Relaxed crystal structures

SiO2 (F-43m), relaxed in PBE:
{"group": "F-43m", "cell": {"a": 11.373}, "sites": [["Si", "4c", 0.25, 0.25, 0.25], ["Si", "16e", 0.0869, 0.0869, 0.0869], ["O", "16e", 0.168, 0.168, 0.168], ["O", "24f", 0.1652, 0, 0]]}

SiO2 (I-4), relaxed in PBE:
{"group": "I-4", "cell": {"a": 7.784, "c": 11.328}, "sites": [["Si", "2c", 0, 0.5, 0.25], ["Si", "8g", 0.0329, 0.1766, 0.0871], ["O", "8g", 0.0669, 0.3423, 0.1684], ["O", "4e", 0, 0, 0.1657], ["O", "8g", 0.1992, 0.1367, 0.0001]]}

SiO2 (Imm2), relaxed in PBE:
{"group": "Imm2", "cell": {"a": 7.343, "b": 8.029, "c": 11.709}, "sites": [["Si", "4d", 0, 0.1728, 0], ["Si", "4c", 0.2963, 0, 0.8787], ["Si", "2b", 0, 0.5, 0.1583], ["O", "2a", 0, 0, 0.0769], ["O", "8e", 0.1832, 0.1661, 0.9193], ["O", "4d", 0, 0.3367, 0.0777], ["O", "2b", 0, 0.5, 0.4353], ["O", "4c", 0.3191, 0, 0.7397]]}

SiO2 (I4132), relaxed in PBE:
{"group": "I4_132", "cell": {"a": 9.882}, "sites": [["Si", "12c", 0.125, 0, 0.25], ["O", "24h", 0.125, 0.2328, 0.0172]]}

SiO2 (Immm), relaxed in PBE:
{"group": "Immm", "cell": {"a": 9.187, "b": 5.293, "c": 16.89}, "sites": [["Si", "4i", 0, 0, 0.0694], ["Si", "8m", 0.1624, 0, 0.2231], ["O", "4g", 0, 0.2244, 0], ["O", "8m", 0.1435, 0, 0.1265], ["O", "4i", 0, 0, 0.263], ["O", "8k", 0.25, 0.25, 0.25]]}
